Relaxed structures: Fm-3m AgCl(111) on R-3m SnSb2Te4(0001)

4 cells of AgCl(111) on 3 of SnSb2Te4(0001), with [1-10] along [10-10]; the film is strained by −3.5% and −3.5% in the plane and +5.8% along its normal. The learned potential PET-MAD placed the film on the substrate, for up to three pairs of terminations. DFT then relaxed up to 6 Å on each side of the interface, with the rest of the substrate held and the rest of the film rigid, and the same atoms of each slab alone.

The interface (28 Ag, 28 Cl, 12 Sb, 6 Sn and 24 Te atoms), relaxed in r2SCAN+rVV10:
98
Lattice="0 7.5049 0 -6.4994 -3.7524 0 0 0 64" pbc="T T F"
Te -4.331 -2.498 6.883
Te -6.498 1.255 6.883
Te -2.165 1.255 6.883
Sb -6.495 -3.746 8.548
Sb -4.329 0.007 8.548
Sb -2.162 3.759 8.548
Te -2.168 -1.249 10.531
Te -4.335 2.504 10.531
Te -0.002 2.504 10.531
Sn -4.333 -2.502 12.404
Sn -2.167 1.251 12.404
Sn 0 5.003 12.404
Te -4.333 0 14.285
Te 0 0 14.285
Te -2.167 3.752 14.285
Sb -2.167 -1.251 16.26
Sb -4.333 2.502 16.26
Sb 0 2.502 16.26
Te -4.333 -2.502 17.918
Te -2.167 1.251 17.918
Te 0 5.003 17.918
Te -4.333 0 20.994
Te 0 0 20.994
Te -2.167 3.752 20.994
Sb -2.167 -1.251 22.652
Sb -4.333 2.502 22.652
Sb 0 2.502 22.652
Te -4.333 -2.502 24.627
Te -2.167 1.251 24.627
Te 0 5.003 24.627
Sn -4.333 0 26.508
Sn 0 0 26.508
Sn -2.167 3.752 26.508
Te -6.49 -1.239 28.37
Te -4.33 2.501 28.413
Te -2.167 6.253 28.412
Sb -2.121 1.195 30.379
Sb -4.372 4.889 30.365
Sb -0.059 5.058 30.384
Te -4.299 0.017 32.023
Te -2.198 3.761 32.072
Te -0.012 7.481 32.1
Ag -3.1 -1.661 33.973
Ag -3.323 1.804 33.987
Cl -1.048 1.905 35.201
Cl -4.335 3.851 35.242
Cl -0.931 5.651 35.289
Cl -4.323 0.007 35.662
Ag -2.024 3.79 36.938
Ag -5.509 -1.903 37.041
Ag -1.945 0.039 37.001
Ag -5.374 2.008 37.073
Cl -6.407 0.055 38.743
Cl -3.131 1.945 38.669
Cl -3.153 5.655 38.672
Cl -6.397 3.799 38.761
Ag -4.235 0.049 40.388
Ag -0.986 1.925 40.388
Ag -4.235 3.801 40.388
Ag -0.986 5.677 40.388
Cl -5.319 -1.827 42.068
Cl -2.069 0.049 42.068
Cl -5.319 1.925 42.068
Cl -2.069 3.801 42.068
Ag -6.402 0.049 43.748
Ag -3.152 1.925 43.748
Ag -6.402 3.801 43.748
Ag -3.152 5.678 43.748
Cl -4.235 0.049 45.428
Cl -0.986 1.925 45.428
Cl -4.235 3.801 45.428
Cl -0.986 5.677 45.428
Ag -5.319 -1.827 47.108
Ag -2.069 0.049 47.108
Ag -5.319 1.925 47.108
Ag -2.069 3.801 47.108
Cl -6.402 0.049 48.788
Cl -3.152 1.925 48.788
Cl -6.402 3.801 48.788
Cl -3.152 5.678 48.788
Ag -4.235 0.049 50.468
Ag -0.986 1.925 50.468
Ag -4.235 3.801 50.468
Ag -0.986 5.677 50.468
Cl -2.065 0.039 52.075
Cl -5.311 1.941 52.058
Cl -5.346 -1.763 52.2
Cl -2.003 3.738 52.26
Ag -6.405 3.792 53.703
Ag -3.221 2.108 53.819
Ag -3.108 5.69 53.88
Ag -0.09 3.092 54.398
Cl -4.147 0.294 55.302
Cl -0.852 5.7 55.362
Cl -4.537 4.138 55.565
Ag -1.676 0.639 55.859
Ag -2.387 3.449 56.282
Cl -0.378 2.407 57.077

The strained slab of Fm-3m AgCl(111) alone (28 Ag and 28 Cl atoms), relaxed in r2SCAN+rVV10:
56
Lattice="0 7.5049 0 -6.4994 -3.7524 0 0 0 38.4" pbc="T T F"
Cl -4.763 0.579 7.607
Ag -2.756 1.58 8.444
Ag -3.561 -1.234 8.8
Cl -0.582 2.312 9.066
Cl -4.25 3.835 9.297
Cl -1.049 5.983 9.348
Ag -5.113 1.193 10.244
Ag -2.003 3.84 10.785
Ag -2.043 0.204 10.878
Ag -5.317 -1.899 10.963
Cl -6.303 0.13 12.426
Cl -3.188 1.901 12.371
Cl -6.406 -3.682 12.619
Cl -3.142 5.664 12.568
Ag -4.216 0.05 14.188
Ag -0.966 1.926 14.188
Ag -4.216 3.802 14.188
Ag -0.966 5.678 14.188
Cl -5.299 -1.827 15.868
Cl -2.049 0.05 15.868
Cl -5.299 1.926 15.868
Cl -2.049 3.802 15.868
Ag -6.382 0.05 17.548
Ag -3.132 1.926 17.548
Ag -6.382 3.802 17.548
Ag -3.132 5.678 17.548
Cl -4.216 0.05 19.229
Cl -0.966 1.926 19.229
Cl -4.216 3.802 19.229
Cl -0.966 5.678 19.229
Ag -5.299 -1.827 20.909
Ag -2.049 0.05 20.909
Ag -5.299 1.926 20.909
Ag -2.049 3.802 20.909
Cl -6.382 0.05 22.588
Cl -3.132 1.926 22.588
Cl -6.382 3.802 22.588
Cl -3.132 5.678 22.588
Ag -4.216 0.05 24.269
Ag -0.966 1.926 24.269
Ag -4.216 3.802 24.269
Ag -0.966 5.678 24.269
Cl -2.045 0.04 25.875
Cl -5.292 1.942 25.858
Cl -5.326 -1.762 26
Cl -1.983 3.739 26.06
Ag -6.386 3.793 27.503
Ag -3.201 2.109 27.619
Ag -3.088 5.691 27.68
Ag -0.07 3.093 28.198
Cl -4.127 0.295 29.103
Cl -0.833 5.701 29.162
Cl -4.517 4.139 29.365
Ag -1.656 0.639 29.66
Ag -2.367 3.45 30.082
Cl -0.358 2.408 30.877
